Relaxed surfaces of TiBeGa (P63/mmc)

Miller indices refer to the conventional cell with roughly a = 3.9 Å, c = 12.0 Å. A slab's termination, or an adsorbate's site, needn't be the most stable one. Unless it was free, the lattice is the bulk crystal's, which may come from another functional.

A (0001) slab (4 Be, 4 Ga and 4 Ti atoms), relaxed in r2SCAN with the first 6 atoms held:
12
Lattice="3.9406 0 0 -1.9703 3.4127 0 0 0 25.0236" pbc="T T F"
Be 1.97 1.138 10.266
Ga 0 2.275 10.367
Ti 0 0 11.797
Ga 1.97 1.138 13.227
Be 0 2.275 13.328
Ti 0 0 14.735
Ga 0 2.275 7.462
Be 1.97 1.138 7.709
Ti 0 0 8.803
Be 0 2.275 16.179
Ga 1.97 1.138 16.306
Ti 0 0 17.549

A (0001) slab (4 Be, 4 Ga and 4 Ti atoms), relaxed in r2SCAN with the first 6 atoms held:
12
Lattice="3.9406 0 0 -1.9703 3.4127 0 0 0 25.0461" pbc="T T F"
Ti 0 0 10.288
Ga 1.97 1.138 11.718
Be 0 2.275 11.819
Ti 0 0 13.227
Be 0 2.275 14.634
Ga 1.97 1.138 14.735
Ti 0 0 7.475
Be 1.97 1.138 8.788
Ga 0 2.275 8.755
Ti 0 0 16.226
Be 1.97 1.138 17.365
Ga 0 2.275 17.53

A (10-14) slab (20 Be, 20 Ga and 20 Ti atoms), relaxed in r2SCAN:
60
Lattice="3.9406 0 0 0 18.0133 0 0 0 24.4429" pbc="T T F"
Ga 0 6.636 7.396
Ga 1.97 11.153 7.433
Be 1.97 2.248 7.66
Be 0 15.789 7.715
Ti 0 3.814 7.835
Ti 1.97 8.299 7.803
Ti 0 12.825 7.773
Ti 1.97 17.345 7.834
Ga 0 1.138 7.957
Ga 1.97 14.675 7.973
Be 1.97 5.748 8.24
Be 0 10.253 8.215
Be 0 17.399 9.518
Ga 1.97 3.877 9.57
Ga 0 8.433 9.618
Be 1.97 12.971 9.587
Ti 1.97 1.206 9.98
Ti 0 5.714 9.994
Ti 1.97 10.213 9.993
Ti 0 14.718 10.001
Be 1.97 7.518 10.328
Ga 0 12.024 10.314
Ga 1.97 16.596 10.414
Be 0 3.146 10.479
Ga 0 1.319 11.816
Be 1.97 14.832 11.83
Ga 1.97 5.88 11.899
Be 0 10.431 11.939
Ti 0 7.669 12.221
Ti 1.97 12.182 12.192
Ti 0 16.675 12.221
Ti 1.97 3.155 12.251
Be 0 4.906 12.504
Ga 1.97 9.458 12.544
Be 1.97 0.505 12.613
Ga 0 14.019 12.627
Be 0 12.192 13.964
Ga 1.97 16.755 14.029
Ga 0 3.314 14.129
Be 1.97 7.82 14.114
Ti 0 0.619 14.442
Ti 0 9.623 14.449
Ti 1.97 5.124 14.45
Ti 1.97 14.131 14.463
Ga 0 6.904 14.825
Be 1.97 2.366 14.856
Ga 1.97 11.461 14.872
Be 0 15.952 14.925
Be 0 5.085 16.227
Be 1.97 9.589 16.203
Ga 1.97 0.663 16.47
Ga 0 14.199 16.486
Ti 1.97 7.038 16.64
Ti 0 11.523 16.608
Ti 1.97 16.006 16.609
Ti 0 2.512 16.669
Be 0 17.562 16.728
Be 1.97 13.089 16.783
Ga 1.97 4.184 17.01
Ga 0 8.702 17.047

A (10-13) slab (16 Be, 16 Ga and 16 Ti atoms), relaxed in r2SCAN with the first 18 atoms held:
48
Lattice="3.9406 0 0 1.9703 15.587 0 0 0 24.5643" pbc="T T F"
Be 3.941 11.511 10.648
Ti 1.97 13.32 10.715
Ga 3.941 15.204 10.848
Ga 1.97 7.037 11.277
Ti 3.941 8.862 11.358
Ga 1.97 10.688 11.439
Ga 3.941 2.52 11.868
Ti 1.97 4.405 12.001
Be 3.941 6.214 12.068
Be 3.941 13.633 12.497
Ti 1.97 15.535 12.645
Be 1.97 1.85 12.792
Be 1.97 9.27 13.221
Ti 3.941 11.078 13.288
Ga 1.97 12.963 13.421
Ga 3.941 4.796 13.85
Ti 1.97 6.621 13.931
Ga 3.941 8.446 14.012
Be 1.97 2.829 7.596
Ti 3.941 4.432 7.598
Be 1.97 6.568 7.931
Ga 3.941 1.785 8.074
Ti 3.941 15.547 8.198
Be 1.97 13.988 8.3
Ga 3.941 9.271 8.603
Ga 3.941 12.91 8.731
Ti 1.97 11.047 8.869
Ga 1.97 4.692 9.265
Be 1.97 8.359 9.349
Ti 3.941 6.561 9.499
Be 3.941 0.281 9.86
Ti 1.97 2.135 10.059
Be 3.941 4.076 10.257
Ga 1.97 0.316 14.436
Ti 3.941 2.225 14.533
Be 1.97 3.971 14.719
Ti 3.941 13.349 15.184
Be 1.97 11.511 15.263
Be 1.97 15.227 15.363
Be 3.941 6.855 15.68
Ti 1.97 8.862 15.781
Ga 3.941 10.586 16.035
Ga 1.97 2.472 16.539
Ti 3.941 4.366 16.472
Ga 1.97 6.075 16.596
Be 3.941 1.411 16.948
Ga 1.97 13.536 17
Ti 3.941 15.372 17.096

A (11-28) slab (36 Be, 36 Ga and 36 Ti atoms), relaxed in r2SCAN:
108
Lattice="6.8253 0 0 0 19.662 0 0 0 24.2216" pbc="T T F"
Ga 4.536 2.782 7.442
Ga 2.263 7.677 7.385
Ga 2.289 12.613 7.442
Ga 4.562 17.508 7.385
Ti 3.413 0.227 7.499
Ti 3.375 5.146 7.5
Ti 3.412 10.058 7.499
Ti 3.45 14.977 7.5
Be 2.306 2.815 7.666
Be 4.493 7.765 7.729
Be 4.519 12.646 7.666
Be 2.332 17.596 7.729
Ga 1.086 1.028 8.411
Ga 5.708 5.96 8.435
Ga 5.74 10.859 8.411
Ga 1.118 15.791 8.435
Ti 0.002 3.484 8.544
Ti 6.824 13.315 8.544
Ti 6.821 8.391 8.556
Ti 0.004 18.222 8.556
Be 5.639 1.18 8.715
Be 1.162 6.101 8.741
Be 1.187 11.011 8.715
Be 5.664 15.932 8.741
Be 4.567 9.245 9.643
Be 2.259 19.076 9.643
Ga 2.242 4.32 9.707
Be 4.545 4.398 9.737
Be 2.28 14.229 9.737
Ga 4.583 14.151 9.707
Ti 3.357 1.834 9.795
Ti 3.427 6.757 9.803
Ga 2.264 9.277 9.763
Ti 3.468 11.665 9.795
Ti 3.398 16.588 9.803
Ga 4.561 19.108 9.763
Ga 5.675 2.752 10.846
Be 1.122 7.651 10.841
Ga 1.151 12.583 10.846
Be 5.703 17.482 10.841
Ti 0.031 0.345 10.896
Ti 6.774 5.256 10.908
Ti 6.795 10.176 10.896
Ti 0.052 15.087 10.908
Be 1.117 2.88 11.042
Ga 5.682 7.745 10.967
Be 5.708 12.711 11.042
Ga 1.143 17.576 10.967
Ga 2.249 1.214 12.092
Be 4.537 1.266 12.15
Ti 3.435 3.69 12.111
Be 4.537 6.114 12.072
Ga 2.249 6.166 12.129
Ti 3.413 8.605 12.111
Ga 4.576 11.045 12.092
Be 2.288 11.097 12.15
Ti 3.39 13.521 12.111
Be 2.288 15.945 12.072
Ga 4.576 15.997 12.129
Ti 3.413 18.436 12.111
Be 1.117 4.499 13.18
Be 5.708 14.33 13.18
Ti 6.774 2.124 13.313
Ti 0.031 7.035 13.326
Ga 1.143 9.465 13.255
Ti 0.052 11.955 13.313
Ti 6.795 16.866 13.326
Ga 5.682 19.296 13.255
Ga 5.675 4.627 13.376
Be 5.703 9.559 13.38
Ga 1.151 14.458 13.376
Be 1.122 19.39 13.38
Ti 3.427 0.622 14.419
Ti 3.357 5.546 14.426
Ti 3.398 10.453 14.419
Ti 3.468 15.377 14.426
Be 4.545 2.981 14.484
Ga 2.242 3.06 14.514
Ga 4.561 7.933 14.458
Be 2.28 12.812 14.484
Ga 4.583 12.891 14.514
Ga 2.264 17.764 14.458
Be 2.259 7.965 14.578
Be 4.567 17.796 14.578
Be 1.162 1.279 15.481
Be 5.639 6.2 15.507
Be 5.664 11.11 15.481
Be 1.187 16.031 15.507
Ti 0.002 3.895 15.678
Ti 0.004 8.819 15.666
Ti 6.824 13.726 15.678
Ti 6.821 18.65 15.666
Ga 5.708 1.419 15.787
Ga 1.086 6.351 15.81
Ga 1.118 11.25 15.787
Ga 5.74 16.182 15.81
Be 2.332 9.446 16.493
Be 4.493 19.277 16.493
Be 2.306 4.564 16.555
Be 4.519 14.395 16.555
Ti 3.375 2.234 16.722
Ti 3.413 7.152 16.723
Ti 3.45 12.065 16.722
Ti 3.412 16.983 16.723
Ga 4.536 4.597 16.78
Ga 4.562 9.534 16.836
Ga 2.289 14.428 16.78
Ga 2.263 19.365 16.836
